Relaxed structures from a DFT study of interstitial H in MgO (Fm-3m)

They can include metastable forms, forms that only their symmetry keeps from distorting, and reference structures, such as a clean host or a free molecule. Many lattices were held, and may come from another functional. Learned potentials proposed many of the starting structures, and made any amorphous part.

A supercell with the defect (1 H, 39 Mg and 39 O atoms, charge +1), relaxed in r2SCAN:
79
Lattice="-6.3057 4.2038 -6.3057 4.2038 6.3057 -6.3057 6.3057 -4.2038 -6.3057" pbc="T T T"
O 4.16 6.312 -16.81
Mg 2.102 4.202 -14.711
O 4.206 4.213 -14.721
Mg 6.309 4.207 -14.711
O 2.09 6.309 -14.705
Mg 4.176 6.31 -14.689
O 0.002 2.097 -12.609
Mg 2.104 2.104 -12.612
O 4.21 2.099 -12.617
Mg 6.313 2.113 -12.616
O 8.404 2.098 -12.61
Mg 0.005 4.203 -12.61
O 2.103 4.198 -12.616
Mg 4.206 4.209 -12.622
O 6.306 4.207 -12.615
O 0.006 6.312 -12.606
Mg 2.097 6.292 -12.616
O 4.195 6.31 -12.607
Mg 0.01 8.417 -12.604
H 3.647 -0.556 -11.067
O 4.208 0.005 -10.504
Mg 6.372 -0.01 -10.518
O 8.412 -0.004 -10.51
Mg 1.922 0.057 -10.452
O -2.112 2.099 -10.512
Mg -0.029 2.124 -10.511
O 2.1 2.097 -10.503
O 6.285 2.082 -10.511
Mg 8.396 2.104 -10.508
Mg 4.198 2.168 -10.518
Mg -2.105 4.206 -10.522
O 0.001 4.202 -10.516
Mg 2.101 4.197 -10.512
O 4.208 4.206 -10.511
Mg 6.312 4.206 -10.512
O -2.094 6.318 -10.516
Mg -0.007 6.295 -10.512
O 2.108 6.263 -10.503
Mg 4.227 6.282 -10.509
Mg -2.113 8.406 -10.513
O 0.046 8.455 -10.504
O -2.097 4.211 -8.453
O 4.21 -2.106 -8.41
Mg 6.317 -2.104 -8.396
O 2.098 0.007 -8.41
O 6.287 -0.004 -8.425
Mg -2.107 2.095 -8.42
O -0.009 2.104 -8.406
Mg 2.101 2.109 -8.394
O 4.204 2.084 -8.423
Mg 6.3 2.101 -8.406
Mg -4.209 4.205 -8.42
Mg 0.022 4.204 -8.433
O 2.109 4.197 -8.405
Mg 4.212 4.204 -8.401
O 6.311 4.209 -8.402
O -4.199 6.302 -8.407
Mg -2.099 6.332 -8.435
O 0.003 6.308 -8.417
Mg 2.104 6.28 -8.384
Mg 4.196 -0.009 -8.338
Mg -2.046 4.261 -6.487
Mg 4.203 -2.109 -6.3
Mg 2.095 0.003 -6.3
O 4.204 0 -6.299
O -2.097 2.148 -6.261
Mg 0.002 2.105 -6.304
O 2.103 2.105 -6.303
Mg 4.208 2.109 -6.302
O -4.158 4.211 -6.261
O -0.004 4.21 -6.31
Mg 2.11 4.201 -6.308
O 4.215 4.211 -6.301
Mg 4.193 6.308 -6.312
O 2.102 0.001 -4.207
O -0.004 2.098 -4.198
Mg 2.109 2.094 -4.205
Mg -2.046 1.923 -4.147
O 0.007 -0.002 -2.095

A supercell with the defect (1 H, 39 Mg and 39 O atoms, charge +1), relaxed in HSE06:
79
Lattice="-6.3057 4.2038 -6.3057 4.2038 6.3057 -6.3057 6.3057 -4.2038 -6.3057" pbc="T T T"
O 4.158 6.312 -16.81
Mg 2.102 4.201 -14.711
O 4.206 4.213 -14.722
Mg 6.309 4.207 -14.711
O 2.09 6.309 -14.704
Mg 4.176 6.31 -14.689
O 0.003 2.097 -12.609
Mg 2.105 2.104 -12.612
O 4.211 2.1 -12.618
Mg 6.313 2.113 -12.616
O 8.404 2.098 -12.61
Mg 0.006 4.202 -12.61
O 2.104 4.197 -12.616
Mg 4.206 4.209 -12.622
O 6.306 4.207 -12.615
O 0.006 6.312 -12.606
Mg 2.097 6.292 -12.616
O 4.194 6.31 -12.607
Mg 0.011 8.418 -12.602
H 3.648 -0.555 -11.067
O 4.206 0.003 -10.506
Mg 6.372 -0.01 -10.518
O 8.411 -0.004 -10.509
Mg 1.92 0.058 -10.451
O -2.113 2.099 -10.513
Mg -0.029 2.124 -10.511
O 2.1 2.097 -10.503
O 6.285 2.082 -10.511
Mg 8.395 2.104 -10.508
Mg 4.197 2.168 -10.518
Mg -2.105 4.206 -10.523
O 0.001 4.202 -10.516
Mg 2.101 4.197 -10.512
O 4.209 4.205 -10.511
Mg 6.312 4.206 -10.512
O -2.094 6.319 -10.517
Mg -0.007 6.295 -10.513
O 2.108 6.262 -10.503
Mg 4.227 6.281 -10.509
Mg -2.113 8.406 -10.513
O 0.047 8.456 -10.504
O -2.097 4.211 -8.454
O 4.211 -2.106 -8.41
Mg 6.317 -2.104 -8.396
O 2.098 0.007 -8.409
O 6.287 -0.004 -8.425
Mg -2.107 2.095 -8.42
O -0.01 2.104 -8.406
Mg 2.101 2.109 -8.394
O 4.204 2.084 -8.423
Mg 6.3 2.101 -8.406
Mg -4.209 4.205 -8.42
Mg 0.023 4.204 -8.434
O 2.109 4.197 -8.405
Mg 4.212 4.204 -8.4
O 6.311 4.209 -8.402
O -4.198 6.302 -8.407
Mg -2.099 6.333 -8.435
O 0.003 6.308 -8.417
Mg 2.104 6.28 -8.384
Mg 4.196 -0.009 -8.337
Mg -2.045 4.262 -6.49
Mg 4.203 -2.11 -6.3
Mg 2.094 0.003 -6.299
O 4.204 0 -6.299
O -2.097 2.149 -6.259
Mg 0.001 2.105 -6.304
O 2.103 2.105 -6.303
Mg 4.208 2.11 -6.303
O -4.157 4.211 -6.26
O -0.004 4.21 -6.311
Mg 2.11 4.201 -6.308
O 4.215 4.212 -6.301
Mg 4.193 6.308 -6.312
O 2.101 0.001 -4.207
O -0.004 2.098 -4.197
Mg 2.108 2.094 -4.205
Mg -2.045 1.92 -4.146
O 0.007 -0.002 -2.095

A supercell with the defect (1 H, 39 Mg and 39 O atoms, charge +1), relaxed in PBEsol:
79
Lattice="-6.3057 4.2038 -6.3057 4.2038 6.3057 -6.3057 6.3057 -4.2038 -6.3057" pbc="T T T"
O 4.158 6.313 -16.809
Mg 2.101 4.202 -14.711
O 4.207 4.214 -14.721
Mg 6.309 4.208 -14.71
O 2.09 6.31 -14.704
Mg 4.176 6.311 -14.689
O 0.004 2.097 -12.608
Mg 2.105 2.105 -12.612
O 4.211 2.102 -12.618
Mg 6.314 2.114 -12.616
O 8.405 2.098 -12.609
Mg 0.005 4.203 -12.611
O 2.103 4.198 -12.616
Mg 4.206 4.21 -12.621
O 6.306 4.207 -12.614
O 0.006 6.312 -12.606
Mg 2.097 6.294 -12.615
Mg 0.011 8.417 -12.603
H 3.625 -0.578 -11.089
O 4.198 -0.006 -10.515
Mg 6.367 -0.012 -10.519
O 8.412 -0.003 -10.509
O -2.113 2.099 -10.512
Mg -0.029 2.124 -10.51
O 2.099 2.099 -10.502
O 6.283 2.08 -10.511
Mg 8.394 2.103 -10.508
Mg 4.196 2.163 -10.519
Mg -2.105 4.207 -10.523
O 0.002 4.203 -10.516
Mg 2.101 4.197 -10.512
O 4.208 4.206 -10.511
Mg 6.311 4.205 -10.511
O -2.093 6.319 -10.516
Mg -0.006 6.296 -10.512
O 2.108 6.261 -10.502
Mg 4.227 6.282 -10.508
Mg -2.111 8.407 -10.513
O 0.049 8.458 -10.504
Mg 1.924 0.061 -10.449
O -2.096 4.211 -8.455
O 4.211 -2.106 -8.408
Mg 6.319 -2.104 -8.395
O 2.097 0.008 -8.407
O 6.285 -0.004 -8.426
Mg -2.107 2.096 -8.419
O -0.009 2.105 -8.405
Mg 2.101 2.11 -8.393
O 4.203 2.082 -8.425
Mg 6.3 2.101 -8.406
Mg -4.208 4.205 -8.419
Mg 0.023 4.205 -8.433
O 2.11 4.197 -8.404
Mg 4.212 4.203 -8.401
O 6.311 4.209 -8.401
O -4.198 6.302 -8.406
Mg -2.099 6.333 -8.435
O 0.004 6.309 -8.416
Mg 2.105 6.281 -8.384
Mg 4.195 -0.01 -8.342
Mg -2.042 4.264 -6.486
Mg 4.203 -2.109 -6.299
O -0.009 0.006 -6.301
Mg 2.095 0.003 -6.299
O 4.204 0 -6.299
Mg 0.003 2.106 -6.303
O 2.104 2.105 -6.302
Mg 4.209 2.109 -6.303
O -2.097 2.151 -6.258
O -4.155 4.211 -6.258
O -0.002 4.21 -6.311
Mg 2.11 4.202 -6.307
O 4.216 4.211 -6.301
Mg 4.194 6.308 -6.31
O 2.103 0.001 -4.206
O -0.001 2.098 -4.197
Mg 2.109 2.095 -4.205
Mg -2.042 1.925 -4.143
O 0.008 -0.002 -2.095

A supercell with the defect (1 H, 39 Mg and 39 O atoms, charge +1), relaxed in RPBE:
79
Lattice="-6.3057 4.2038 -6.3057 4.2038 6.3057 -6.3057 6.3057 -4.2038 -6.3057" pbc="T T T"
O 4.157 6.312 -16.81
Mg 2.101 4.202 -14.711
O 4.207 4.214 -14.721
Mg 6.308 4.207 -14.709
O 2.09 6.309 -14.705
Mg 4.177 6.31 -14.69
O 0.003 2.097 -12.609
Mg 2.104 2.105 -12.612
O 4.21 2.101 -12.616
Mg 6.314 2.113 -12.616
O 8.404 2.098 -12.609
Mg 0.005 4.203 -12.611
O 2.104 4.198 -12.616
Mg 4.206 4.21 -12.621
O 6.306 4.207 -12.614
O 0.006 6.312 -12.607
Mg 2.097 6.294 -12.615
Mg 0.01 8.417 -12.604
H 3.636 -0.567 -11.078
O 4.203 -0.001 -10.51
Mg 6.369 -0.011 -10.519
O 8.413 -0.003 -10.509
Mg 1.925 0.057 -10.452
O -2.113 2.099 -10.512
Mg -0.028 2.124 -10.51
O 2.1 2.098 -10.503
O 6.283 2.08 -10.511
Mg 8.394 2.104 -10.508
Mg 4.196 2.165 -10.519
Mg -2.104 4.207 -10.523
O 0.002 4.203 -10.517
Mg 2.101 4.196 -10.512
O 4.208 4.207 -10.511
Mg 6.311 4.205 -10.511
O -2.093 6.319 -10.517
Mg -0.006 6.296 -10.512
O 2.107 6.261 -10.503
Mg 4.227 6.283 -10.508
Mg -2.11 8.406 -10.513
O 0.047 8.455 -10.504
O -2.097 4.211 -8.455
O 4.21 -2.105 -8.409
Mg 6.318 -2.103 -8.396
O 2.098 0.007 -8.408
O 6.286 -0.004 -8.426
Mg -2.107 2.096 -8.418
O -0.008 2.104 -8.405
Mg 2.101 2.109 -8.394
O 4.203 2.082 -8.425
Mg 6.3 2.101 -8.406
Mg -4.208 4.205 -8.418
Mg 0.023 4.205 -8.433
O 2.11 4.197 -8.405
Mg 4.211 4.203 -8.401
O 6.31 4.209 -8.401
O -4.198 6.303 -8.406
Mg -2.099 6.332 -8.434
O 0.003 6.309 -8.416
Mg 2.105 6.281 -8.384
Mg 4.195 -0.01 -8.34
Mg -2.045 4.261 -6.484
Mg 4.203 -2.109 -6.299
O -0.009 0.006 -6.301
Mg 2.095 0.003 -6.299
O 4.204 0 -6.298
O -2.097 2.148 -6.26
Mg 0.004 2.105 -6.304
O 2.104 2.105 -6.303
Mg 4.208 2.109 -6.304
O -4.158 4.211 -6.261
O -0.002 4.21 -6.31
Mg 2.111 4.202 -6.307
O 4.216 4.211 -6.302
Mg 4.195 6.308 -6.311
O 2.102 0.001 -4.206
O -0.002 2.099 -4.198
Mg 2.11 2.095 -4.205
Mg -2.045 1.926 -4.146
O 0.007 -0.001 -2.095
